Relaxed structures: AlP

In AlP, one Al atom in 24 was replaced by Nb, Re or Ir. All runs used one cell of 48 atoms, in which the atoms and the lattice relaxed.

AlP (P63/mmc), relaxed in SOGGA (VASP):
{"group": "P6_3/mmc", "cell": {"a": 3.57, "c": 5.701}, "sites": [["Al", "2a", 0, 0, 0], ["P", "2d", "1/3", "2/3", 0.75]]}

Nb substituting for Al in AlP (P63/mmc), 1 in 24, relaxed in r2SCAN (our DFT code):
{"group": "R-3", "cell": {"a": 12.461, "c": 17.233}, "sites": [["Al", "3b", 0, 0, 0.5], ["Al", "6c", 0, 0, 0.1688], ["Al", "6c", 0, 0, 0.334], ["Al", "9d", 0, 0.5, 0.5], ["Al", "9e", 0, 0.5, 0], ["Al", "18f", 0.0025, 0.5017, 0.1663], ["Al", "18f", 0.0026, 0.5019, 0.3334], ["Nb", "3a", 0, 0, 0], ["P", "18f", 0.0001, 0.1695, 0.0836], ["P", "18f", 0.0004, 0.3347, 0.2514], ["P", "18f", 0.0005, 0.1663, 0.4166], ["P", "18f", 0.0006, 0.8344, 0.2482]]}

Nb substituting for Al in AlP (P63/mmc), 1 in 24, relaxed in PBEsol (our DFT code):
{"group": "R-3", "cell": {"a": 12.401, "c": 17.255}, "sites": [["Al", "3b", 0, 0, 0.5], ["Al", "6c", 0, 0, 0.1677], ["Al", "6c", 0, 0, 0.3336], ["Al", "9d", 0, 0.5, 0.5], ["Al", "9e", 0, 0.5, 0], ["Al", "18f", 0.0024, 0.5019, 0.1664], ["Al", "18f", 0.0027, 0.502, 0.3335], ["Nb", "3a", 0, 0, 0], ["P", "18f", 0.0002, 0.1692, 0.0834], ["P", "18f", 0.0004, 0.3348, 0.2516], ["P", "18f", 0.0007, 0.1663, 0.4166], ["P", "18f", 0.0007, 0.8346, 0.2479]]}

Nb substituting for Al in AlP (P63/mmc), 1 in 24, relaxed in SOGGA (VASP):
{"group": "R-3", "cell": {"a": 12.355, "c": 17.205}, "sites": [["Al", "3b", 0, 0, 0.5], ["Al", "6c", 0, 0, 0.1676], ["Al", "6c", 0, 0, 0.3335], ["Al", "9d", 0, 0.5, 0.5], ["Al", "9e", 0, 0.5, 0], ["Al", "18f", 0.0024, 0.5018, 0.3336], ["Al", "18f", 0.0025, 0.502, 0.1664], ["Nb", "3a", 0, 0, 0], ["P", "18f", 0.0003, 0.1692, 0.0835], ["P", "18f", 0.0003, 0.3348, 0.2516], ["P", "18f", 0.0006, 0.1662, 0.4166], ["P", "18f", 0.0008, 0.8346, 0.248]]}

Nb substituting for Al in AlP (P63/mmc), 1 in 24, relaxed in HSE06 (our DFT code):
{"group": "R-3", "cell": {"a": 12.411, "c": 17.27}, "sites": [["Al", "3b", 0, 0, 0.5], ["Al", "6c", 0, 0, 0.1687], ["Al", "6c", 0, 0, 0.334], ["Al", "9d", 0, 0.5, 0.5], ["Al", "9e", 0, 0.5, 0], ["Al", "18f", 0.0026, 0.5016, 0.1662], ["Al", "18f", 0.0029, 0.5021, 0.3334], ["Nb", "3a", 0, 0, 0], ["P", "18f", 0.0003, 0.1692, 0.0833], ["P", "18f", 0.0004, 0.3346, 0.2515], ["P", "18f", 0.0004, 0.1663, 0.4166], ["P", "18f", 0.0005, 0.8344, 0.248]]}

Re substituting for Al in AlP (P63/mmc), 1 in 24, relaxed in r2SCAN (our DFT code):
{"group": "R-3", "cell": {"a": 12.516, "c": 16.917}, "sites": [["Al", "3b", 0, 0, 0.5], ["Al", "6c", 0, 0, 0.1607], ["Al", "6c", 0, 0, 0.3312], ["Al", "9d", 0, 0.5, 0.5], ["Al", "9e", 0, 0.5, 0], ["Al", "18f", 0.0006, 0.4977, 0.8307], ["Al", "18f", 0.0081, 0.5054, 0.3345], ["P", "18f", 0.0012, 0.8304, 0.9251], ["P", "18f", 0.0017, 0.6701, 0.4181], ["P", "18f", 0.0018, 0.8371, 0.245], ["P", "18f", 0.0026, 0.1662, 0.4157], ["Re", "3a", 0, 0, 0]]}

Re substituting for Al in AlP (P63/mmc), 1 in 24, relaxed in PBEsol (our DFT code):
{"group": "R-3", "cell": {"a": 12.463, "c": 16.94}, "sites": [["Al", "3b", 0, 0, 0.5], ["Al", "6c", 0, 0, 0.1602], ["Al", "6c", 0, 0, 0.3312], ["Al", "9d", 0, 0.5, 0.5], ["Al", "9e", 0, 0.5, 0], ["Al", "18f", 0.0008, 0.4974, 0.8304], ["Al", "18f", 0.0097, 0.5061, 0.3346], ["P", "18f", 0.0011, 0.8305, 0.926], ["P", "18f", 0.0013, 0.6697, 0.418], ["P", "18f", 0.0022, 0.8376, 0.2446], ["P", "18f", 0.0032, 0.1664, 0.416], ["Re", "3a", 0, 0, 0]]}

Re substituting for Al in AlP (P63/mmc), 1 in 24, relaxed in SOGGA (VASP):
{"group": "R-3", "cell": {"a": 12.419, "c": 16.893}, "sites": [["Al", "3b", 0, 0, 0.5], ["Al", "6c", 0, 0, 0.1601], ["Al", "6c", 0, 0, 0.3313], ["Al", "9d", 0, 0.5, 0.5], ["Al", "9e", 0, 0.5, 0], ["Al", "18f", 0.001, 0.4972, 0.8304], ["Al", "18f", 0.0101, 0.5063, 0.3346], ["P", "18f", 0.001, 0.6694, 0.4178], ["P", "18f", 0.0012, 0.8304, 0.9259], ["P", "18f", 0.0024, 0.8377, 0.2448], ["P", "18f", 0.0035, 0.1666, 0.4163], ["Re", "3a", 0, 0, 0]]}

Re substituting for Al in AlP (P63/mmc), 1 in 24, relaxed in HSE06 (our DFT code):
{"group": "R-3", "cell": {"a": 12.482, "c": 16.897}, "sites": [["Al", "3b", 0, 0, 0.5], ["Al", "6c", 0, 0, 0.1598], ["Al", "6c", 0, 0, 0.3309], ["Al", "9d", 0, 0.5, 0.5], ["Al", "9e", 0, 0.5, 0], ["Al", "18f", 0.0011, 0.4973, 0.8301], ["Al", "18f", 0.0096, 0.5064, 0.3347], ["P", "18f", 0.0016, 0.8301, 0.9264], ["P", "18f", 0.0018, 0.6706, 0.4182], ["P", "18f", 0.0022, 0.8378, 0.2442], ["P", "18f", 0.0031, 0.1663, 0.4156], ["Re", "3a", 0, 0, 0]]}

Ir substituting for Al in AlP (P63/mmc), 1 in 24, relaxed in r2SCAN (our DFT code):
{"group": "R-3", "cell": {"a": 12.487, "c": 16.983}, "sites": [["Al", "3b", 0, 0, 0.5], ["Al", "6c", 0, 0, 0.1618], ["Al", "6c", 0, 0, 0.3318], ["Al", "9d", 0, 0.5, 0.5], ["Al", "9e", 0, 0.5, 0], ["Al", "18f", 0.0011, 0.5004, 0.8316], ["Al", "18f", 0.0057, 0.5038, 0.334], ["Ir", "3a", 0, 0, 0], ["P", "18f", 0.0003, 0.3363, 0.9141], ["P", "18f", 0.0004, 0.835, 0.2469], ["P", "18f", 0.0005, 0.8318, 0.9242], ["P", "18f", 0.0016, 0.1663, 0.4158]]}

Ir substituting for Al in AlP (P63/mmc), 1 in 24, relaxed in PBEsol (our DFT code):
{"group": "R-3", "cell": {"a": 12.433, "c": 17.008}, "sites": [["Al", "3b", 0, 0, 0.5], ["Al", "6c", 0, 0, 0.1612], ["Al", "6c", 0, 0, 0.3317], ["Al", "9d", 0, 0.5, 0.5], ["Al", "9e", 0, 0.5, 0], ["Al", "18f", 0.0015, 0.5, 0.8312], ["Al", "18f", 0.0071, 0.5046, 0.334], ["Ir", "3a", 0, 0, 0], ["P", "18f", 0.0001, 0.3362, 0.9142], ["P", "18f", 0.0007, 0.8317, 0.9252], ["P", "18f", 0.0008, 0.8356, 0.2465], ["P", "18f", 0.0024, 0.1667, 0.4161]]}

Ir substituting for Al in AlP (P63/mmc), 1 in 24, relaxed in SOGGA (VASP):
{"group": "R-3", "cell": {"a": 12.386, "c": 16.967}, "sites": [["Al", "3b", 0, 0, 0.5], ["Al", "6c", 0, 0, 0.1611], ["Al", "6c", 0, 0, 0.3318], ["Al", "9d", 0, 0.5, 0.5], ["Al", "9e", 0, 0.5, 0], ["Al", "18f", 0.0017, 0.4998, 0.8311], ["Al", "18f", 0.0076, 0.5047, 0.334], ["Ir", "3a", 0, 0, 0], ["P", "18f", 0.0001, 0.336, 0.9144], ["P", "18f", 0.0008, 0.8316, 0.9252], ["P", "18f", 0.0009, 0.8357, 0.2465], ["P", "18f", 0.0027, 0.1669, 0.4163]]}

Ir substituting for Al in AlP (P63/mmc), 1 in 24, relaxed in HSE06 (our DFT code):
{"group": "R-3", "cell": {"a": 12.446, "c": 16.991}, "sites": [["Al", "3b", 0, 0, 0.5], ["Al", "6c", 0, 0, 0.1614], ["Al", "6c", 0, 0, 0.3317], ["Al", "9d", 0, 0.5, 0.5], ["Al", "9e", 0, 0.5, 0], ["Al", "18f", 0.0014, 0.5002, 0.8313], ["Al", "18f", 0.0063, 0.5043, 0.3341], ["Ir", "3a", 0, 0, 0], ["P", "18f", 0.0002, 0.3364, 0.914], ["P", "18f", 0.0005, 0.8353, 0.2464], ["P", "18f", 0.0006, 0.8316, 0.925], ["P", "18f", 0.0019, 0.1664, 0.4158]]}
